Relaxed point defects in Co6TiAl (Fm-3m)

Each is one defect in a periodic cell, named by the atoms that it adds and removes. Nearby atoms may have rearranged, and its site needn't be the most stable one. Unless it was free, the lattice is the bulk crystal's, which may come from another functional.

One Ti vacancy (Al8Co48Ti7, net moment 61.3 μB), relaxed in r2SCAN:
63
Lattice="7.1687 0 -7.1687 -7.1687 -7.1687 0 0 7.1687 -7.1687" pbc="T T T"
Co -1.789 -1.789 -10.756
Co 1.789 -1.789 -10.756
Al 0 0 -10.757
Co -1.789 1.789 -10.756
Co 1.789 1.789 -10.756
Al 3.584 3.584 -10.753
Co -1.789 -3.587 -8.958
Co 1.789 -3.587 -8.958
Co -3.587 -1.789 -8.958
Co 0 -1.792 -8.961
Co 3.587 -1.789 -8.958
Co -1.792 0 -8.961
Co 1.792 0 -8.961
Co -3.587 1.789 -8.958
Co 0 1.792 -8.961
Co 3.587 1.789 -8.958
Co -1.789 3.587 -8.958
Co 1.789 3.587 -8.958
Al 0 -3.588 -7.169
Co -1.792 -1.792 -7.169
Co 1.792 -1.792 -7.169
Al -3.588 0 -7.169
Ti 0 0 -7.169
Al 3.588 0 -7.169
Co 5.427 1.742 -7.169
Co -1.792 1.792 -7.169
Co 1.792 1.792 -7.169
Al 0 3.588 -7.169
Ti 3.584 3.584 -7.169
Co 1.742 5.427 -7.169
Co 0 -5.427 -5.427
Co -1.789 -3.587 -5.38
Co 1.789 -3.587 -5.38
Co -3.587 -1.789 -5.38
Co 0 -1.792 -5.377
Co 3.587 -1.789 -5.38
Co -5.427 0 -5.427
Co -1.792 0 -5.377
Co 1.792 0 -5.377
Co 5.427 0 -5.427
Co -3.587 1.789 -5.38
Co 0 1.792 -5.377
Co 3.587 1.789 -5.38
Co -1.789 3.587 -5.38
Co 1.789 3.587 -5.38
Co 0 5.427 -5.427
Al -3.584 -3.584 -3.584
Ti 0 -3.584 -3.584
Co -1.789 -1.789 -3.582
Co 1.789 -1.789 -3.582
Ti -3.584 0 -3.584
Al 0 0 -3.581
Ti 3.584 0 -3.584
Co -1.789 1.789 -3.582
Co 1.789 1.789 -3.582
Ti 0 3.584 -3.584
Co 0 -1.742 -1.742
Co -1.742 0 -1.742
Co 1.742 0 -1.742
Co 0 1.742 -1.742
Co -5.427 -5.427 0
Ti -3.584 -3.584 0
Co -1.742 -1.742 0

One Co vacancy (Al8Co47Ti8, net moment 57.1 μB), relaxed in r2SCAN:
63
Lattice="7.1687 0 -7.1687 -7.1687 -7.1687 0 0 7.1687 -7.1687" pbc="T T T"
Co 5.411 5.408 -14.325
Co 1.849 3.575 -12.557
Co 0 -1.753 -12.533
Ti 0 -3.582 -10.751
Al 0 0.095 -10.848
Co 1.849 1.78 -10.763
Al 3.611 3.587 -10.751
Co -1.792 -1.772 -10.748
Co 1.792 -1.772 -10.748
Co 0 -1.792 -8.961
Co -1.792 -0.006 -8.981
Co 1.792 -0.006 -8.981
Co 0 1.78 -9
Co 3.584 1.792 -8.961
Co -1.757 3.572 -8.992
Co 1.757 3.572 -8.992
Co 3.552 5.377 -8.961
Co 0 -5.365 -8.922
Co -1.792 -3.579 -8.941
Co 1.792 -3.579 -8.941
Co 5.411 0.012 -8.929
Co -5.411 -1.761 -7.156
Co -1.792 -1.813 -7.174
Co 1.792 -1.813 -7.174
Al -3.558 -0.002 -7.171
Ti 0 -0.002 -7.171
Al 3.558 -0.002 -7.171
Co -5.32 1.804 -7.159
Co -1.774 1.788 -7.181
Co 1.774 1.788 -7.181
Co 5.32 1.804 -7.159
Ti -3.526 3.59 -7.174
Al 0 3.578 -7.162
Ti 3.526 3.59 -7.174
Al 0 -3.679 -7.074
Ti 0 -7.021 -7.021
Co -1.849 -3.594 -5.389
Co -3.584 -1.792 -5.377
Co 0 -1.832 -5.388
Co 3.584 -1.792 -5.377
Co -5.32 0.01 -5.365
Co -1.774 -0.012 -5.381
Co 1.774 -0.012 -5.381
Co 5.32 0.01 -5.365
Co -3.558 1.792 -5.377
Co 0 1.792 -5.377
Co 3.558 1.792 -5.377
Co -1.774 3.596 -5.372
Co 1.774 3.596 -5.372
Ti 0 -3.732 -3.732
Co -1.849 -5.389 -3.594
Al -3.611 -3.582 -3.582
Co -1.757 -1.824 -3.597
Co 1.757 -1.824 -3.597
Ti -3.526 -0.005 -3.579
Al 0 0.007 -3.591
Ti 3.526 -0.005 -3.579
Co -1.774 1.797 -3.572
Co 1.774 1.797 -3.572
Co -5.411 -7.156 -1.761
Co -3.584 -5.377 -1.792
Co -3.552 -1.792 -1.792
Co 0 -1.792 -1.792

One Al vacancy (Al7Co48Ti8, net moment 60.5 μB), relaxed in r2SCAN:
63
Lattice="7.1687 0 -7.1687 -7.1687 -7.1687 0 0 7.1687 -7.1687" pbc="T T T"
Co 5.337 5.332 -14.331
Co 0.001 1.735 -12.562
Co 3.564 1.782 -12.505
Co 5.32 3.584 -12.518
Co 3.564 5.387 -12.505
Co 7.153 5.359 -12.541
Al -0.009 -0.015 -10.757
Co 1.832 1.782 -10.774
Co 3.564 3.584 -10.773
Ti 7.149 3.584 -10.757
Co 1.832 5.387 -10.774
Co 1.78 -1.806 -10.748
Co 5.343 1.806 -10.748
Co 5.343 5.363 -10.748
Co -1.797 0.037 -8.965
Co 1.787 0.017 -8.979
Co 0.006 1.837 -9.001
Co 3.59 1.806 -8.994
Co 1.82 3.584 -9.017
Co 5.366 3.584 -8.971
Co 0.006 5.332 -9.001
Co 3.59 5.363 -8.994
Co 1.771 -3.584 -8.93
Co -0.01 -1.788 -8.949
Co 3.562 -1.823 -8.939
Co 7.159 1.788 -8.949
Co -1.78 -1.788 -7.178
Co 1.775 -1.734 -7.167
Al -3.589 -0.015 -7.177
Al 3.58 0.015 -7.177
Ti -0.01 0.063 -7.178
Co -5.394 1.735 -7.167
Co -1.832 1.837 -7.162
Co 1.796 1.81 -7.184
Co 5.388 1.788 -7.178
Al 0.002 3.584 -7.167
Ti 3.58 3.584 -7.189
Co 1.796 5.359 -7.184
Ti -0.01 7.106 -7.178
Al 0.087 -3.584 -7.082
Ti 3.431 -3.584 -7.039
Co -3.58 -5.363 -5.389
Co -1.762 -3.584 -5.398
Co -3.58 -1.806 -5.389
Co 0.001 -1.734 -5.394
Co -5.377 -0.011 -5.377
Co -1.81 0.017 -5.381
Co 1.791 0.011 -5.377
Co 5.359 -0.017 -5.381
Co -0.016 1.81 -5.373
Co 1.787 3.584 -5.381
Ti 0.129 -3.584 -3.737
Ti -3.579 -7.121 -3.579
Co -5.389 -5.363 -3.58
Co -1.771 -5.345 -3.607
Al -3.596 -3.584 -3.595
Co -1.771 -1.823 -3.607
Ti -3.579 -0.047 -3.579
Al -0.009 0.015 -3.589
Co -3.607 -5.345 -1.771
Co -1.802 -3.584 -1.802
Co -1.797 -0.036 -1.796
Co 1.787 -0.017 -1.81
